Relaxed structures from a DFT study of these cases, among others:
- the reaction LaBr2* + F* + SiBr4(g) → LaBr3* + SiFBr3(g) at a top La atom (originally bonded to 9 F) on LaF3(0001)
- the etch reaction LaF3(s) + 3 HBr(g) → LaBr3(g) + 3 HF(g) of bulk LaF3 (P-3c1)
- the reaction La* + 3 F* + 3 SiBr4(g) → La vacancy + LaBr3(g) + 3 SiFBr3(g) at a top La atom (originally bonded to 9 F) on LaF3(0001)
- a top La atom (originally bonded to 9 F) carrying 2 Br (the surface has 2 F fewer) on LaF3(0001)
- a top La atom (originally bonded to 9 F) carrying 3 Br (the surface has 3 F fewer) on LaF3(0001)
- the reaction La* + 3 F* + 3 HBr(g) → La vacancy + LaBr3(g) + 3 HF(g) at a top La atom (originally bonded to 9 F) on LaF3(0001)
- the reaction LaBr2* + F* + HBr(g) → LaBr3* + HF(g) at a top La atom (originally bonded to 9 F) on LaF3(0001)
- the reaction LaBr3* → La vacancy + LaBr3(g) at a top La atom (originally bonded to 9 F) on LaF3(0001)

They can include metastable forms and reference structures, such as a clean host or a free molecule. Learned potentials proposed many of the starting structures, and made any amorphous part.

A slab (81 F and 27 La atoms), relaxed in r2SCAN+rVV10 with the first 24 atoms held:
108
Lattice="12.3864 0 0 6.1932 10.727 0 0 0 30" pbc="T T F"
F 9.851 0.834 6.003
F 6.738 0.966 6.004
F 1.99 1.778 6.003
F 3.66 4.408 6.004
F 12.938 4.535 6
F 8.18 5.353 6.004
F 9.845 7.982 6
F 6.738 8.114 6.003
F 14.376 8.937 6
F 10.323 3.577 6.57
F 16.513 7.152 6.57
F 10.322 10.725 6.57
F 0 0 7.025
F 6.193 3.575 7.03
F 12.386 7.151 7.018
La 8.314 2.275 7.205
La 4.007 2.389 7.205
La 12.455 2.486 7.204
La 14.505 5.848 7.205
La 10.198 5.968 7.205
La 6.259 6.062 7.205
La 8.312 9.424 7.204
La 16.392 9.543 7.204
La 12.455 9.638 7.205
F 8.257 0.001 8.006
F 2.066 3.574 8.007
F 8.256 7.151 8.006
F 2.27 0.896 8.414
F 5.833 1.159 8.415
F 10.475 1.518 8.414
F 8.466 4.472 8.415
F 12.03 4.739 8.411
F 4.281 5.096 8.415
F 14.652 8.049 8.411
F 5.833 8.312 8.414
F 10.475 8.666 8.412
F 8.123 2.129 9.608
F 12.674 2.396 9.607
F 3.976 2.628 9.608
F 14.316 5.705 9.607
F 6.482 5.971 9.608
F 10.169 6.203 9.608
F 8.124 9.278 9.608
F 12.673 9.546 9.608
F 16.358 9.778 9.607
F 4.127 0 10.389
F 10.322 3.576 10.389
F 4.129 7.15 10.39
F -0.001 -0.001 10.838
La 6.192 1.145 10.839
La 2.103 1.214 10.839
La 10.281 1.215 10.838
F 6.193 3.576 10.844
La 12.386 4.721 10.838
La 4.088 4.789 10.839
La 8.297 4.79 10.84
F 12.386 7.151 10.842
La 6.193 8.295 10.839
La 10.282 8.367 10.838
La 14.491 8.366 10.838
F 8.257 -0.001 11.288
F 2.064 3.575 11.286
F 8.258 7.151 11.288
F 4.261 2.128 12.069
F 12.098 2.396 12.068
F 8.414 2.626 12.069
F 10.455 5.702 12.07
F 5.906 5.973 12.069
F 14.606 6.201 12.069
F 16.648 9.278 12.069
F 12.096 9.549 12.069
F 8.412 9.778 12.069
F 10.119 0.896 13.263
F 6.55 1.164 13.263
F 1.91 1.516 13.263
F 3.927 4.472 13.264
F 12.743 4.738 13.263
F 8.103 5.09 13.265
F 10.118 8.047 13.263
F 6.55 8.314 13.264
F 14.296 8.666 13.263
F 4.128 0 13.671
F 10.322 3.575 13.671
F 4.128 7.151 13.67
La 4.074 2.273 14.472
La 8.38 2.392 14.473
La 12.318 2.486 14.472
La 10.267 5.848 14.473
La 14.572 5.968 14.473
La 6.123 6.062 14.473
La 16.461 9.425 14.472
La 8.381 9.542 14.473
La 12.318 9.638 14.473
F 6.193 3.576 14.66
F 12.386 7.151 14.657
F 6.193 10.726 14.657
F 8.258 0 15.103
F 2.065 3.575 15.103
F 8.258 7.15 15.105
F 2.536 0.833 15.674
F 5.647 0.962 15.674
F 10.396 1.778 15.674
F 8.732 4.407 15.676
F 11.841 4.537 15.674
F 4.201 5.356 15.675
F 14.922 7.986 15.674
F 5.646 8.112 15.675
F 10.396 8.932 15.674

A slab (2 Br, 79 F and 27 La atoms), relaxed in r2SCAN+rVV10 with the first 24 atoms held:
108
Lattice="12.3864 0 0 6.1932 10.727 0 0 0 30" pbc="T T F"
F 9.851 0.834 6.003
F 6.738 0.966 6.004
F 1.99 1.778 6.003
F 3.66 4.408 6.004
F 12.938 4.535 6
F 8.18 5.353 6.004
F 9.845 7.982 6
F 6.738 8.114 6.003
F 14.376 8.937 6
F 10.323 3.577 6.57
F 16.513 7.152 6.57
F 10.322 10.725 6.57
F 0 0 7.025
F 6.193 3.575 7.03
F 12.386 7.151 7.018
La 8.314 2.275 7.205
La 4.007 2.389 7.205
La 12.455 2.486 7.204
La 14.505 5.848 7.205
La 10.198 5.968 7.205
La 6.259 6.062 7.205
La 8.312 9.424 7.204
La 16.392 9.543 7.204
La 12.455 9.638 7.205
F 14.448 3.577 8.004
F 8.26 7.155 8.012
F 14.451 10.721 8.007
F 2.257 0.895 8.421
F 5.844 1.169 8.432
F 10.481 1.508 8.403
F 8.467 4.469 8.415
F 12.024 4.721 8.416
F 4.278 5.086 8.391
F 14.654 8.054 8.41
F 5.846 8.326 8.398
F 10.473 8.674 8.408
F 8.169 2.101 9.613
F 12.656 2.384 9.621
F 3.925 2.612 9.609
F 14.305 5.712 9.594
F 6.472 5.996 9.588
F 10.2 6.197 9.597
F 8.135 9.304 9.632
F 12.663 9.536 9.625
F 16.375 9.768 9.616
F 4.142 0.025 10.395
F 10.308 3.566 10.442
F 4.133 7.142 10.362
F 6.181 3.568 10.645
La 10.297 1.207 10.83
La 12.376 4.726 10.847
La 4.087 4.777 10.79
La 8.275 4.788 10.834
La 6.193 8.281 10.81
La 10.291 8.381 10.829
La 14.501 8.359 10.83
F 6.208 10.707 10.847
La 2.106 1.22 10.867
La 6.216 1.16 10.87
F 12.393 7.165 10.869
F 8.281 7.161 11.197
F 14.435 3.583 11.27
F 14.447 10.701 11.282
F 5.92 5.876 12.042
F 14.613 6.216 12.033
F 4.323 2.151 12.096
F 12.118 2.372 12.095
F 8.252 2.642 12.091
F 10.473 5.708 12.058
F 16.667 9.223 12.091
F 12.038 9.582 12.108
F 8.525 9.848 12.145
F 9.955 0.853 13.17
F 3.806 4.519 13.166
F 8.194 5.252 13.202
F 6.751 8.135 13.156
F 2.012 1.677 13.334
F 12.672 4.803 13.304
F 10.175 8.062 13.299
F 14.263 8.536 13.295
F 6.511 1.048 13.367
F 10.281 3.486 13.701
F 4.253 7.168 13.73
F 4.077 0.135 14.053
F 6.218 3.607 14.194
F 6.226 10.699 14.154
La 6.248 6.041 14.45
La 14.618 6.059 14.422
La 8.338 2.276 14.505
La 4.047 2.525 14.482
La 12.347 2.457 14.514
La 10.302 5.775 14.462
La 8.333 9.417 14.523
La 16.508 9.494 14.492
La 12.262 9.56 14.489
F 12.408 7.122 14.776
F 14.414 3.749 15.076
F 14.43 10.573 15.054
F 8.346 7.088 15.175
F 10.449 1.418 15.572
F 8.573 4.374 15.582
F 4.334 5.13 15.554
F 5.946 8.318 15.552
F 11.695 4.406 15.746
F 15.118 7.938 15.731
F 10.391 8.87 15.728
Br 1.986 0.985 16.529
Br 5.978 1.359 16.543

A slab (2 Br, 79 F and 27 La atoms), relaxed in r2SCAN+rVV10 with the first 24 atoms held:
108
Lattice="12.3864 0 0 6.1932 10.727 0 0 0 30" pbc="T T F"
F 9.851 0.834 6.003
F 6.738 0.966 6.004
F 1.99 1.778 6.003
F 3.66 4.408 6.004
F 12.938 4.535 6
F 8.18 5.353 6.004
F 9.845 7.982 6
F 6.738 8.114 6.003
F 14.376 8.937 6
F 10.323 3.577 6.57
F 16.513 7.152 6.57
F 10.322 10.725 6.57
F 0 0 7.025
F 6.193 3.575 7.03
F 12.386 7.151 7.018
La 8.314 2.275 7.205
La 4.007 2.389 7.205
La 12.455 2.486 7.204
La 14.505 5.848 7.205
La 10.198 5.968 7.205
La 6.259 6.062 7.205
La 8.312 9.424 7.204
La 16.392 9.543 7.204
La 12.455 9.638 7.205
F 14.443 3.572 8.01
F 8.256 7.159 8.016
F 14.458 10.723 8.012
F 2.278 0.9 8.403
F 5.842 1.166 8.43
F 10.468 1.514 8.41
F 8.459 4.476 8.4
F 12.024 4.717 8.41
F 4.277 5.082 8.42
F 14.666 8.056 8.405
F 5.835 8.311 8.406
F 10.462 8.683 8.416
F 8.131 2.123 9.613
F 12.654 2.332 9.613
F 3.954 2.625 9.612
F 14.296 5.709 9.59
F 6.478 5.976 9.603
F 10.184 6.211 9.582
F 8.082 9.344 9.626
F 12.683 9.54 9.602
F 16.412 9.784 9.635
F 4.12 7.126 10.345
F 4.154 0.013 10.381
F 10.306 3.583 10.365
La 2.115 1.192 10.833
La 10.286 1.237 10.843
F 6.187 3.581 10.798
La 12.375 4.73 10.828
La 8.289 4.795 10.811
La 6.163 8.286 10.832
La 10.29 8.373 10.84
La 14.492 8.351 10.822
La 6.21 1.155 10.876
La 4.077 4.773 10.854
F 12.389 7.158 10.858
F 18.57 10.718 11.03
F 8.25 7.181 11.235
F 14.425 3.561 11.288
F 14.474 10.71 11.315
F 10.434 5.731 12.013
F 14.621 6.166 12.025
F 4.251 2.16 12.085
F 12.067 2.504 12.064
F 8.362 2.604 12.08
F 5.876 5.986 12.079
F 16.575 9.134 12.11
F 12.105 9.575 12.055
F 8.548 9.774 12.101
F 8.166 5.263 13.152
F 10.265 0.874 13.252
F 6.545 1.072 13.32
F 1.848 1.439 13.252
F 3.791 4.512 13.304
F 12.592 4.897 13.273
F 10.274 8.079 13.291
F 6.56 8.368 13.254
F 14.201 8.426 13.261
F 10.216 3.556 13.671
F 4.19 0.094 13.812
F 4.186 7.041 13.833
F 6.175 3.605 14.196
La 10.273 5.827 14.429
La 14.483 6.021 14.431
La 8.293 2.335 14.511
La 3.969 2.406 14.496
La 12.203 2.431 14.46
La 6.309 6.053 14.486
La 16.539 9.353 14.497
La 12.324 9.549 14.457
La 8.407 9.625 14.504
F 6.189 10.714 14.786
F 12.345 7.127 14.853
F 14.521 10.603 14.902
F 14.267 3.599 14.95
F 8.349 7.229 15.064
F 8.44 4.525 15.538
F 2.484 0.928 15.692
F 10.295 1.761 15.696
F 11.683 4.437 15.689
F 14.934 7.989 15.681
F 5.769 8.094 15.69
F 10.39 9.018 15.71
Br 6 1.243 16.496
Br 4.26 4.949 16.485

A slab (2 Br, 79 F and 27 La atoms), relaxed in r2SCAN+rVV10 with the first 24 atoms held:
108
Lattice="12.3864 0 0 6.1932 10.727 0 0 0 30" pbc="T T F"
F 9.851 0.834 6.003
F 6.738 0.966 6.004
F 1.99 1.778 6.003
F 3.66 4.408 6.004
F 12.938 4.535 6
F 8.18 5.353 6.004
F 9.845 7.982 6
F 6.738 8.114 6.003
F 14.376 8.937 6
F 10.323 3.577 6.57
F 16.513 7.152 6.57
F 10.322 10.725 6.57
F 0 0 7.025
F 6.193 3.575 7.03
F 12.386 7.151 7.018
La 8.314 2.275 7.205
La 4.007 2.389 7.205
La 12.455 2.486 7.204
La 14.505 5.848 7.205
La 10.198 5.968 7.205
La 6.259 6.062 7.205
La 8.312 9.424 7.204
La 16.392 9.543 7.204
La 12.455 9.638 7.205
F 14.449 3.577 8.006
F 8.26 7.155 8.013
F 14.451 10.721 8.009
F 2.257 0.897 8.421
F 5.845 1.167 8.432
F 10.479 1.508 8.403
F 8.468 4.471 8.415
F 12.025 4.72 8.415
F 4.276 5.087 8.39
F 14.655 8.055 8.409
F 5.846 8.325 8.398
F 10.472 8.674 8.407
F 8.166 2.104 9.613
F 12.655 2.381 9.621
F 3.93 2.613 9.609
F 14.302 5.716 9.595
F 6.47 5.991 9.588
F 10.207 6.197 9.598
F 8.132 9.306 9.632
F 12.661 9.53 9.626
F 16.378 9.769 9.617
F 4.141 0.025 10.389
F 10.307 3.565 10.436
F 4.133 7.143 10.357
F 6.18 3.568 10.658
La 10.297 1.207 10.829
La 12.375 4.725 10.846
La 4.086 4.779 10.789
La 8.276 4.787 10.834
La 6.192 8.281 10.811
La 10.292 8.382 10.827
La 14.502 8.358 10.83
La 2.106 1.218 10.867
La 6.214 1.16 10.869
F 12.393 7.164 10.884
F 6.208 10.707 10.855
F 8.282 7.16 11.194
F 14.436 3.582 11.267
F 14.446 10.701 11.281
F 5.916 5.882 12.043
F 14.621 6.215 12.034
F 4.319 2.144 12.097
F 12.115 2.376 12.095
F 8.258 2.64 12.091
F 10.47 5.699 12.059
F 16.665 9.219 12.093
F 12.032 9.587 12.108
F 8.53 9.848 12.144
F 9.954 0.85 13.169
F 3.807 4.514 13.166
F 8.191 5.251 13.201
F 6.753 8.134 13.157
F 2.01 1.677 13.334
F 12.674 4.803 13.303
F 10.175 8.058 13.297
F 14.258 8.535 13.293
F 6.51 1.049 13.367
F 10.28 3.483 13.706
F 4.254 7.168 13.736
F 4.076 0.134 14.055
F 6.218 3.605 14.194
F 6.227 10.697 14.15
La 14.618 6.058 14.423
La 8.337 2.274 14.504
La 4.046 2.523 14.482
La 12.347 2.456 14.513
La 10.3 5.775 14.462
La 6.248 6.039 14.45
La 8.333 9.415 14.523
La 16.509 9.497 14.495
La 12.263 9.557 14.488
F 12.408 7.119 14.774
F 14.413 3.748 15.076
F 14.428 10.573 15.054
F 8.346 7.085 15.178
F 10.451 1.406 15.57
F 8.57 4.371 15.583
F 4.334 5.124 15.555
F 5.948 8.319 15.552
F 11.695 4.406 15.747
F 15.112 7.94 15.73
F 10.392 8.864 15.726
Br 1.979 0.98 16.529
Br 5.975 1.355 16.543

A slab (2 Br, 79 F and 27 La atoms), relaxed in r2SCAN+rVV10 with the first 24 atoms held:
108
Lattice="12.3864 0 0 6.1932 10.727 0 0 0 30" pbc="T T F"
F 9.851 0.834 6.003
F 6.738 0.966 6.004
F 1.99 1.778 6.003
F 3.66 4.408 6.004
F 12.938 4.535 6
F 8.18 5.353 6.004
F 9.845 7.982 6
F 6.738 8.114 6.003
F 14.376 8.937 6
F 10.323 3.577 6.57
F 16.513 7.152 6.57
F 10.322 10.725 6.57
F 0 0 7.025
F 6.193 3.575 7.03
F 12.386 7.151 7.018
La 8.314 2.275 7.205
La 4.007 2.389 7.205
La 12.455 2.486 7.204
La 14.505 5.848 7.205
La 10.198 5.968 7.205
La 6.259 6.062 7.205
La 8.312 9.424 7.204
La 16.392 9.543 7.204
La 12.455 9.638 7.205
F 8.256 0.003 8.018
F 2.069 3.577 8.007
F 8.256 7.147 8.014
F 2.264 0.908 8.427
F 5.83 1.156 8.418
F 10.474 1.508 8.409
F 8.478 4.477 8.406
F 12.045 4.742 8.384
F 4.271 5.085 8.418
F 14.633 8.057 8.4
F 5.843 8.315 8.39
F 10.478 8.661 8.397
F 8.113 2.166 9.613
F 12.674 2.431 9.609
F 3.987 2.624 9.636
F 14.322 5.719 9.626
F 6.46 5.942 9.598
F 10.214 6.182 9.601
F 8.151 9.284 9.595
F 12.635 9.543 9.634
F 16.36 9.75 9.613
F 16.512 7.152 10.347
F 4.109 0.019 10.41
F 10.336 3.558 10.384
F 6.189 10.721 10.704
La 10.284 1.204 10.824
La 12.378 4.732 10.805
La 8.31 4.78 10.823
F 12.398 7.16 10.826
La 6.2 8.299 10.79
La 10.284 8.373 10.821
La 14.496 8.368 10.825
La 2.085 1.231 10.869
La 6.176 1.151 10.853
F 6.191 3.583 10.878
La 4.088 4.798 10.854
F 8.248 0.01 11.196
F 8.253 7.135 11.154
F 2.079 3.588 11.294
F 4.295 2.127 12.138
F 12.126 2.271 12.081
F 8.436 2.684 12.094
F 10.477 5.674 12.068
F 5.833 5.994 12.065
F 14.663 6.274 12.119
F 16.732 9.223 12.109
F 11.984 9.558 12.145
F 8.362 9.84 12.075
F 12.82 4.607 13.147
F 9.958 0.863 13.209
F 8.134 5.208 13.241
F 9.812 7.986 13.163
F 6.662 8.144 13.177
F 14.372 8.913 13.186
F 6.615 1.094 13.265
F 2.018 1.534 13.354
F 3.964 4.561 13.379
F 10.393 3.587 13.779
F 12.349 7.184 14.015
F 16.436 7.16 14.009
F 10.26 10.69 13.991
F 18.552 10.709 14.193
F 6.271 3.592 14.442
La 6.159 6.07 14.438
La 4.149 2.342 14.534
La 8.415 2.384 14.487
La 12.4 2.463 14.473
La 10.258 5.948 14.476
La 14.368 5.949 14.494
La 8.276 9.411 14.46
La 16.424 9.516 14.491
La 12.406 9.621 14.54
F 14.456 3.594 15.009
F 8.289 0.056 15.234
F 8.204 7.101 15.209
F 10.536 8.485 15.546
F 10.508 1.616 15.617
F 12.125 4.894 15.56
F 14.387 8.092 15.583
F 5.827 8.359 15.561
F 5.752 1.052 15.693
F 8.766 4.397 15.666
Br 2.094 0.885 16.554
Br 4.282 5.063 16.59

A slab (3 Br, 78 F and 27 La atoms), relaxed in r2SCAN+rVV10 with the first 24 atoms held:
108
Lattice="12.3864 0 0 6.1932 10.727 0 0 0 30" pbc="T T F"
F 9.851 0.834 6.003
F 6.738 0.966 6.004
F 1.99 1.778 6.003
F 3.66 4.408 6.004
F 12.938 4.535 6
F 8.18 5.353 6.004
F 9.845 7.982 6
F 6.738 8.114 6.003
F 14.376 8.937 6
F 10.323 3.577 6.57
F 16.513 7.152 6.57
F 10.322 10.725 6.57
F 0 0 7.025
F 6.193 3.575 7.03
F 12.386 7.151 7.018
La 8.314 2.275 7.205
La 4.007 2.389 7.205
La 12.455 2.486 7.204
La 14.505 5.848 7.205
La 10.198 5.968 7.205
La 6.259 6.062 7.205
La 8.312 9.424 7.204
La 16.392 9.543 7.204
La 12.455 9.638 7.205
F 14.446 3.581 8.003
F 8.262 7.155 8.014
F 14.452 10.719 8.013
F 2.258 0.901 8.417
F 5.839 1.164 8.435
F 10.481 1.501 8.402
F 8.473 4.471 8.407
F 12.027 4.717 8.407
F 4.273 5.084 8.416
F 14.657 8.055 8.405
F 5.846 8.326 8.391
F 10.466 8.686 8.408
F 8.157 2.104 9.607
F 12.664 2.383 9.619
F 3.915 2.622 9.614
F 14.285 5.725 9.607
F 6.482 5.993 9.582
F 10.231 6.209 9.587
F 8.122 9.32 9.626
F 12.655 9.513 9.627
F 16.386 9.763 9.63
F 4.137 7.128 10.336
F 4.138 0.041 10.396
F 10.304 3.561 10.398
F 6.184 3.576 10.671
La 10.285 1.214 10.827
La 12.362 4.726 10.833
La 4.085 4.771 10.836
La 8.283 4.792 10.816
La 6.187 8.281 10.802
La 14.509 8.345 10.824
La 10.294 8.393 10.831
La 2.099 1.221 10.866
La 6.212 1.164 10.876
F 12.396 7.162 10.949
F 6.193 10.711 10.889
F 8.283 7.164 11.179
F 14.432 3.594 11.322
F 14.444 10.693 11.28
F 10.429 5.678 12.026
F 5.908 5.914 12.036
F 14.69 6.201 12.046
F 4.309 2.216 12.09
F 12.111 2.407 12.082
F 8.272 2.631 12.078
F 16.643 9.151 12.124
F 12.019 9.619 12.108
F 8.531 9.829 12.128
F 6.754 8.133 13.143
F 9.98 0.843 13.158
F 8.187 5.234 13.182
F 2.002 1.609 13.315
F 3.917 4.604 13.325
F 12.612 4.9 13.275
F 10.194 8.048 13.29
F 14.2 8.484 13.268
F 6.48 1.082 13.358
F 10.276 3.47 13.693
F 4.249 7.152 13.882
F 4.075 0.123 14.018
F 6.215 10.701 14.134
F 6.229 3.612 14.211
La 10.309 5.762 14.44
La 6.303 6.051 14.435
La 14.529 6.102 14.429
La 8.326 2.28 14.497
La 12.332 2.432 14.495
La 4.044 2.487 14.487
La 8.321 9.429 14.518
La 16.51 9.501 14.521
La 12.253 9.56 14.494
F 12.359 7.131 14.837
F 14.362 3.734 14.915
F 14.425 10.594 14.981
F 8.363 7.087 15.146
F 6.016 8.385 15.541
F 10.439 1.386 15.569
F 8.586 4.382 15.566
F 11.711 4.392 15.721
F 14.979 8.033 15.706
F 10.361 8.904 15.724
Br 1.98 1.012 16.514
Br 5.98 1.288 16.529
Br 4.329 5.041 16.505

A slab (3 Br, 78 F and 27 La atoms), relaxed in r2SCAN+rVV10 with the first 24 atoms held:
108
Lattice="12.3864 0 0 6.1932 10.727 0 0 0 30" pbc="T T F"
F 9.851 0.834 6.003
F 6.738 0.966 6.004
F 1.99 1.778 6.003
F 3.66 4.408 6.004
F 12.938 4.535 6
F 8.18 5.353 6.004
F 9.845 7.982 6
F 6.738 8.114 6.003
F 14.376 8.937 6
F 10.323 3.577 6.57
F 16.513 7.152 6.57
F 10.322 10.725 6.57
F 0 0 7.025
F 6.193 3.575 7.03
F 12.386 7.151 7.018
La 8.314 2.275 7.205
La 4.007 2.389 7.205
La 12.455 2.486 7.204
La 14.505 5.848 7.205
La 10.198 5.968 7.205
La 6.259 6.062 7.205
La 8.312 9.424 7.204
La 16.392 9.543 7.204
La 12.455 9.638 7.205
F 14.446 3.58 8.004
F 8.262 7.155 8.015
F 14.451 10.719 8.014
F 2.259 0.901 8.417
F 5.841 1.163 8.435
F 10.479 1.502 8.402
F 8.473 4.473 8.407
F 12.026 4.715 8.406
F 4.272 5.084 8.414
F 14.659 8.056 8.404
F 5.845 8.324 8.391
F 10.465 8.687 8.408
F 8.154 2.107 9.607
F 12.662 2.378 9.619
F 3.92 2.624 9.612
F 14.282 5.726 9.605
F 6.48 5.989 9.582
F 10.234 6.211 9.587
F 8.118 9.323 9.627
F 12.656 9.51 9.626
F 16.391 9.765 9.631
F 4.137 7.128 10.334
F 4.139 0.041 10.391
F 10.305 3.562 10.395
F 6.184 3.576 10.68
La 10.286 1.215 10.828
La 12.362 4.726 10.833
La 4.086 4.771 10.835
La 8.283 4.79 10.816
La 6.186 8.281 10.803
La 14.508 8.344 10.823
La 10.296 8.392 10.831
La 2.1 1.219 10.866
La 6.211 1.163 10.875
F 6.193 10.71 10.901
F 12.397 7.161 10.955
F 8.283 7.163 11.176
F 14.433 3.592 11.318
F 14.446 10.693 11.279
F 10.429 5.679 12.026
F 5.906 5.919 12.037
F 14.69 6.196 12.045
F 4.306 2.21 12.088
F 12.11 2.412 12.081
F 8.278 2.629 12.078
F 16.64 9.147 12.125
F 12.017 9.622 12.106
F 8.537 9.828 12.128
F 6.752 8.137 13.144
F 9.989 0.842 13.16
F 8.186 5.235 13.179
F 1.997 1.602 13.315
F 3.917 4.599 13.322
F 12.612 4.901 13.275
F 10.198 8.049 13.29
F 14.195 8.478 13.264
F 6.481 1.083 13.356
F 10.275 3.473 13.694
F 4.247 7.148 13.882
F 4.076 0.123 14.018
F 6.212 10.697 14.147
F 6.229 3.611 14.21
La 10.309 5.764 14.439
La 6.303 6.05 14.437
La 14.526 6.101 14.429
La 8.328 2.28 14.498
La 12.329 2.431 14.497
La 4.045 2.486 14.486
La 8.323 9.431 14.518
La 16.512 9.495 14.521
La 12.254 9.559 14.494
F 12.358 7.132 14.839
F 14.361 3.729 14.91
F 14.428 10.592 14.974
F 8.365 7.089 15.143
F 6.011 8.372 15.543
F 10.432 1.4 15.574
F 8.578 4.387 15.563
F 11.715 4.397 15.72
F 14.975 8.032 15.705
F 10.36 8.906 15.724
Br 1.98 1.012 16.518
Br 5.982 1.285 16.527
Br 4.324 5.038 16.504

A slab (78 F and 26 La atoms), relaxed in r2SCAN+rVV10 with the first 24 atoms held:
104
Lattice="12.3864 0 0 6.1932 10.727 0 0 0 30" pbc="T T F"
F 9.851 0.834 6.003
F 6.738 0.966 6.004
F 1.99 1.778 6.003
F 3.66 4.408 6.004
F 12.938 4.535 6
F 8.18 5.353 6.004
F 9.845 7.982 6
F 6.738 8.114 6.003
F 14.376 8.937 6
F 10.323 3.577 6.57
F 16.513 7.152 6.57
F 10.322 10.725 6.57
F 0 0 7.025
F 6.193 3.575 7.03
F 12.386 7.151 7.018
La 8.314 2.275 7.205
La 4.007 2.389 7.205
La 12.455 2.486 7.204
La 14.505 5.848 7.205
La 10.198 5.968 7.205
La 6.259 6.062 7.205
La 8.312 9.424 7.204
La 16.392 9.543 7.204
La 12.455 9.638 7.205
F 8.261 0 8.033
F 2.076 3.595 8.042
F 8.24 7.134 8.023
F 2.275 0.93 8.425
F 5.854 1.11 8.405
F 10.438 1.521 8.436
F 8.488 4.501 8.413
F 12.055 4.739 8.388
F 4.252 5.131 8.398
F 14.669 8.081 8.375
F 5.839 8.267 8.404
F 10.448 8.639 8.385
F 4.154 2.687 9.541
F 8.028 2.251 9.631
F 12.647 2.361 9.586
F 14.283 5.849 9.637
F 10.241 6.206 9.589
F 8.085 9.258 9.588
F 12.607 9.427 9.647
F 16.448 9.777 9.598
F 6.424 5.857 9.673
F 4.094 0.004 10.24
F 4.154 7.153 10.273
F 10.342 3.537 10.378
La 4.163 4.795 10.762
La 12.364 4.765 10.797
La 6.149 8.321 10.813
La 14.526 8.324 10.789
La 10.299 8.382 10.807
La 6.097 1.183 10.896
La 10.296 1.186 10.872
La 2.131 1.277 10.873
La 8.326 4.734 10.855
F 6.236 10.723 10.873
F 12.393 7.173 10.999
F 2.116 3.657 11.106
F 14.408 10.703 11.129
F 6.214 3.606 11.177
F 8.195 7.151 11.269
F 4.104 2.071 11.955
F 10.309 5.683 11.995
F 8.606 9.761 12.014
F 8.559 2.519 12.126
F 12.336 2.68 12.052
F 16.519 9.239 12.057
F 14.995 6.006 12.182
F 5.69 6.073 12.229
F 11.836 9.8 12.181
F 11.134 0.769 13.105
F 13.88 8.226 13.08
F 12.527 5.317 13.179
F 6.423 1.299 13.321
F 8.065 5.083 13.281
F 10.126 8.077 13.315
F 6.464 8.586 13.278
F 1.773 1.096 13.369
F 10.367 3.511 13.697
F 8.626 0.08 13.815
F 16.458 7.395 13.899
La 8.391 9.594 14.324
La 12.382 2.482 14.435
La 10.333 5.836 14.403
F 14.301 3.843 14.521
La 14.392 6.21 14.506
La 12.698 9.818 14.48
La 8.217 2.515 14.562
La 6.096 6.152 14.598
La 16.74 9.675 14.556
F 6.331 3.886 14.952
F 8.314 7.276 15.067
F 12.228 7.367 15.09
F 10.437 10.088 15.235
F 0.342 0.086 15.279
F 10.316 1.432 15.475
F 4.015 5.529 15.542
F 14.695 8.661 15.515
F 11.934 4.542 15.628
F 8.944 4.494 15.737
F 5.774 8.176 15.804
F 7.181 0.825 15.88

A molecule (3 F and 1 La atoms), relaxed in r2SCAN+rVV10:
4
pbc="F F F"
La -0.32 0.104 0.235
F -1.05 -1.387 -1.058
F 0.234 1.871 -0.764
F 1.136 -0.588 1.587

A slab (78 F and 26 La atoms), relaxed in r2SCAN+rVV10 with the first 24 atoms held:
104
Lattice="12.3864 0 0 6.1932 10.727 0 0 0 30" pbc="T T F"
F 9.851 0.834 6.003
F 6.738 0.966 6.004
F 1.99 1.778 6.003
F 3.66 4.408 6.004
F 12.938 4.535 6
F 8.18 5.353 6.004
F 9.845 7.982 6
F 6.738 8.114 6.003
F 14.376 8.937 6
F 10.323 3.577 6.57
F 16.513 7.152 6.57
F 10.322 10.725 6.57
F 0 0 7.025
F 6.193 3.575 7.03
F 12.386 7.151 7.018
La 8.314 2.275 7.205
La 4.007 2.389 7.205
La 12.455 2.486 7.204
La 14.505 5.848 7.205
La 10.198 5.968 7.205
La 6.259 6.062 7.205
La 8.312 9.424 7.204
La 16.392 9.543 7.204
La 12.455 9.638 7.205
F 14.433 3.6 7.976
F 8.272 7.147 7.998
F 14.444 10.715 8.021
F 2.229 0.891 8.419
F 10.497 1.492 8.418
F 8.488 4.474 8.425
F 12.011 4.72 8.423
F 14.678 8.038 8.39
F 5.847 8.328 8.385
F 10.465 8.663 8.385
F 5.848 1.171 8.454
F 4.264 5.139 8.463
F 8.193 2.116 9.621
F 12.696 2.456 9.634
F 3.819 2.676 9.554
F 14.249 5.749 9.649
F 6.529 6.066 9.579
F 10.249 6.211 9.597
F 8.157 9.254 9.614
F 12.621 9.416 9.629
F 16.383 9.724 9.586
F 4.139 0.048 10.308
F 10.29 3.527 10.513
F 6.163 3.601 10.48
F 4.17 7.092 10.464
F 6.244 10.715 10.718
La 10.304 1.141 10.819
La 8.244 4.802 10.814
La 6.204 8.296 10.787
La 14.527 8.31 10.777
La 10.299 8.411 10.789
La 6.186 1.224 10.905
La 2.15 1.259 10.884
La 12.343 4.73 10.852
La 4.074 4.708 10.952
F 12.373 7.179 11.085
F 8.306 7.159 11.243
F 14.403 10.684 11.169
F 14.384 3.614 11.458
F 4.297 2.234 11.925
F 10.349 5.682 12.013
F 6.032 5.786 12.038
F 16.631 9.347 12.028
F 12.151 2.329 12.092
F 8.101 2.719 12.109
F 14.636 6.221 12.117
F 8.595 9.786 12.1
F 11.899 9.757 12.131
F 9.687 0.907 13.136
F 6.717 8.084 13.108
F 14.213 8.726 13.163
F 12.552 4.993 13.342
F 2.007 1.291 13.351
F 4.042 4.77 13.412
F 8.194 5.042 13.375
F 10.302 8.106 13.363
F 6.526 1.074 13.487
F 16.543 7.375 13.713
F 18.38 10.664 13.664
F 10.476 3.478 13.773
La 10.287 5.869 14.329
La 6.058 6.061 14.446
La 8.059 9.586 14.444
La 12.39 9.58 14.404
La 12.529 2.258 14.458
La 8.386 2.506 14.489
La 14.632 6.027 14.509
La 16.359 9.64 14.466
F 12.275 7.166 14.991
F 6.553 3.829 15.066
F 8.343 7.178 15.107
F 8.074 0.128 15.293
F 10.296 9.975 15.294
F 10.56 1.315 15.486
F 13.684 4.052 15.479
F 5.913 8.586 15.464
F 14.708 8.199 15.575
F 1.169 0.603 15.813
F 9.297 4.361 15.817
F 4.19 5.857 15.843
